Relaxed structures from a DFT study of the reaction Sn (adatom) + Si (top layer) → Sn (top layer) + Si (adatom) (an adatom's exchange into the top layer) on clean Si(001)-2×1, strained by +3.0% in its plane

They can include metastable forms and reference structures, such as a clean host or a free molecule. Learned potentials proposed many of the starting structures, and made any amorphous part.

A slab (H32Si112Sn), relaxed in r2SCAN+rVV10 with the first 64 atoms held:
145
Lattice="15.836 0 0 0 15.836 0 0 0 22.5" pbc="T T F"
H 1.98 0.826 6
H 5.939 0.826 6
H 9.898 0.826 6
H 13.857 0.826 6
H 1.98 3.134 6
H 5.939 3.134 6
H 9.898 3.134 6
H 13.857 3.134 6
H 1.98 4.785 6
H 5.939 4.785 6
H 9.898 4.785 6
H 13.857 4.785 6
H 1.98 7.093 6
H 5.939 7.093 6
H 9.898 7.093 6
H 13.857 7.093 6
H 1.98 8.743 6
H 5.939 8.743 6
H 9.898 8.743 6
H 13.857 8.743 6
H 1.98 11.052 6
H 5.939 11.052 6
H 9.898 11.052 6
H 13.857 11.052 6
H 1.98 12.703 6
H 5.939 12.703 6
H 9.898 12.703 6
H 13.857 12.703 6
H 1.98 15.011 6
H 5.939 15.011 6
H 9.898 15.011 6
H 13.857 15.011 6
Si 1.98 1.98 6.943
Si 5.939 1.98 6.943
Si 9.898 1.98 6.943
Si 13.857 1.98 6.943
Si 1.98 5.939 6.943
Si 5.939 5.939 6.943
Si 9.898 5.939 6.943
Si 13.857 5.939 6.943
Si 1.98 9.898 6.943
Si 5.939 9.898 6.943
Si 9.898 9.898 6.943
Si 13.857 9.898 6.943
Si 1.98 13.857 6.943
Si 5.939 13.857 6.943
Si 9.898 13.857 6.943
Si 13.857 13.857 6.943
Si 0 1.98 8.273
Si 3.959 1.98 8.273
Si 7.918 1.98 8.273
Si 11.877 1.98 8.273
Si 0 5.939 8.273
Si 3.959 5.939 8.273
Si 7.918 5.939 8.273
Si 11.877 5.939 8.273
Si 0 9.898 8.273
Si 3.959 9.898 8.273
Si 7.918 9.898 8.273
Si 11.877 9.898 8.273
Si 0 13.857 8.273
Si 3.959 13.857 8.273
Si 7.918 13.857 8.273
Si 11.877 13.857 8.273
Si 3.97 0 9.598
Si 7.885 0.011 9.616
Si 11.887 0.012 9.614
Si 15.778 0.004 9.595
Si 0.002 3.945 9.58
Si 3.993 3.952 9.591
Si 7.894 3.953 9.598
Si 11.917 3.957 9.59
Si 3.982 7.92 9.593
Si 7.875 7.919 9.605
Si 11.891 7.916 9.598
Si 15.828 7.928 9.578
Si 3.999 11.882 9.601
Si 7.916 11.869 9.619
Si 11.901 11.873 9.613
Si 15.808 11.878 9.608
Si 1.995 3.932 10.845
Si 9.911 3.985 10.833
Si 1.979 7.919 10.843
Si 1.99 11.904 10.844
Si 1.944 15.834 10.823
Si 9.887 0.042 10.893
Si 9.881 7.918 10.858
Si 9.922 11.817 10.902
Si 13.832 0.011 11.03
Si 5.938 3.943 11
Si 13.894 3.921 10.963
Si 5.914 7.923 11.016
Si 13.879 7.941 10.956
Si 5.953 11.884 11.017
Si 13.854 11.876 11.029
Si 5.915 15.834 11.015
Si 1.972 1.959 12.114
Si 1.996 5.933 12.114
Si 9.822 5.945 12.12
Si 2.007 9.905 12.113
Si 9.893 13.84 12.13
Si 1.975 13.875 12.12
Si 9.914 2.058 12.18
Si 13.913 5.931 12.226
Si 9.893 9.841 12.234
Si 5.913 1.97 12.392
Si 13.88 1.992 12.422
Si 5.888 5.915 12.351
Si 5.93 9.911 12.39
Si 13.832 9.879 12.394
Si 5.935 13.869 12.398
Si 13.879 13.866 12.402
Si 11.843 5.942 13.352
Si 0.128 1.843 13.646
Si 7.987 1.879 13.645
Si 3.832 2.047 13.614
Si 0.073 5.896 13.561
Si 3.835 5.867 13.601
Si 7.935 5.986 13.571
Si 7.968 9.784 13.649
Si 0.093 9.934 13.565
Si 3.848 9.961 13.607
Si 3.844 13.789 13.613
Si 11.779 13.843 13.588
Si 0.122 13.996 13.647
Si 8.03 13.962 13.612
Si 11.813 2.131 13.7
Si 11.792 9.725 13.723
Si 1.052 7.91 14.222
Si 10.841 0.075 14.301
Si 1.068 3.882 14.253
Si 8.774 3.963 14.263
Si 8.749 11.863 14.327
Si 1.074 11.959 14.254
Si 2.933 15.833 14.319
Si 10.996 11.817 14.478
Si 3.276 7.913 14.622
Si 11.094 4.14 14.801
Si 11.058 7.692 14.838
Si 3.271 3.955 14.932
Si 3.276 11.882 14.929
Si 8.63 0.006 14.954
Si 0.705 0.001 15.061
Sn 8.426 7.843 15.442
Si 12.395 5.912 15.703

A slab (H32Si112Sn), relaxed in r2SCAN+rVV10 with the first 64 atoms held:
145
Lattice="15.836 0 0 0 15.836 0 0 0 22.5" pbc="T T F"
H 1.98 0.826 6
H 5.939 0.826 6
H 9.898 0.826 6
H 13.857 0.826 6
H 1.98 3.134 6
H 5.939 3.134 6
H 9.898 3.134 6
H 13.857 3.134 6
H 1.98 4.785 6
H 5.939 4.785 6
H 9.898 4.785 6
H 13.857 4.785 6
H 1.98 7.093 6
H 5.939 7.093 6
H 9.898 7.093 6
H 13.857 7.093 6
H 1.98 8.743 6
H 5.939 8.743 6
H 9.898 8.743 6
H 13.857 8.743 6
H 1.98 11.052 6
H 5.939 11.052 6
H 9.898 11.052 6
H 13.857 11.052 6
H 1.98 12.703 6
H 5.939 12.703 6
H 9.898 12.703 6
H 13.857 12.703 6
H 1.98 15.011 6
H 5.939 15.011 6
H 9.898 15.011 6
H 13.857 15.011 6
Si 1.98 1.98 6.943
Si 5.939 1.98 6.943
Si 9.898 1.98 6.943
Si 13.857 1.98 6.943
Si 1.98 5.939 6.943
Si 5.939 5.939 6.943
Si 9.898 5.939 6.943
Si 13.857 5.939 6.943
Si 1.98 9.898 6.943
Si 5.939 9.898 6.943
Si 9.898 9.898 6.943
Si 13.857 9.898 6.943
Si 1.98 13.857 6.943
Si 5.939 13.857 6.943
Si 9.898 13.857 6.943
Si 13.857 13.857 6.943
Si 0 1.98 8.273
Si 3.959 1.98 8.273
Si 7.918 1.98 8.273
Si 11.877 1.98 8.273
Si 0 5.939 8.273
Si 3.959 5.939 8.273
Si 7.918 5.939 8.273
Si 11.877 5.939 8.273
Si 0 9.898 8.273
Si 3.959 9.898 8.273
Si 7.918 9.898 8.273
Si 11.877 9.898 8.273
Si 0 13.857 8.273
Si 3.959 13.857 8.273
Si 7.918 13.857 8.273
Si 11.877 13.857 8.273
Si 3.97 0 9.599
Si 7.887 0.009 9.617
Si 11.887 0.01 9.615
Si 15.777 0.003 9.596
Si 0 3.944 9.58
Si 3.993 3.952 9.592
Si 7.892 3.954 9.597
Si 11.914 3.957 9.591
Si 3.98 7.92 9.593
Si 7.873 7.919 9.605
Si 11.893 7.917 9.598
Si 15.827 7.928 9.579
Si 3.998 11.881 9.6
Si 7.915 11.869 9.62
Si 11.906 11.874 9.612
Si 15.808 11.878 9.608
Si 1.995 3.932 10.843
Si 9.908 3.986 10.835
Si 1.978 7.92 10.844
Si 1.99 11.903 10.843
Si 1.944 15.834 10.823
Si 9.888 0.036 10.895
Si 9.88 7.922 10.854
Si 9.924 11.821 10.897
Si 5.916 -0.001 11.016
Si 13.832 0.008 11.032
Si 5.938 3.944 11.001
Si 13.893 3.92 10.963
Si 5.913 7.923 11.016
Si 13.879 7.943 10.957
Si 5.95 11.883 11.015
Si 13.856 11.876 11.031
Si 1.972 1.959 12.114
Si 1.996 5.933 12.114
Si 9.819 5.95 12.119
Si 2.008 9.906 12.115
Si 9.9 13.839 12.135
Si 1.973 13.875 12.118
Si 9.916 2.056 12.179
Si 13.912 5.931 12.225
Si 9.902 9.843 12.226
Si 5.915 1.971 12.393
Si 13.878 1.99 12.422
Si 5.889 5.916 12.354
Si 5.93 9.912 12.388
Si 13.83 9.88 12.398
Si 5.934 13.867 12.396
Si 13.876 13.863 12.408
Si 11.842 5.941 13.349
Si 0.127 1.844 13.645
Si 7.991 1.885 13.641
Si 3.832 2.047 13.613
Si 0.072 5.898 13.562
Si 3.834 5.874 13.602
Si 7.936 5.992 13.576
Si 7.974 9.794 13.638
Si 0.093 9.932 13.567
Si 3.848 9.955 13.608
Si 3.844 13.791 13.612
Si 11.781 13.819 13.605
Si 0.122 13.993 13.647
Si 8.027 13.954 13.613
Si 11.808 2.119 13.695
Si 11.787 9.738 13.722
Si 1.058 7.911 14.224
Si 10.868 0.05 14.322
Si 1.062 3.884 14.258
Si 8.773 3.967 14.272
Si 8.779 11.863 14.305
Si 1.064 11.955 14.267
Si 2.933 15.833 14.321
Si 3.279 7.913 14.643
Si 11.044 11.814 14.62
Si 11.095 4.137 14.795
Si 11.064 7.698 14.833
Si 8.646 0.004 14.932
Si 3.266 3.956 14.921
Si 3.271 11.881 14.914
Si 0.705 0 15.056
Sn 8.435 7.858 15.438
Si 12.393 5.915 15.699
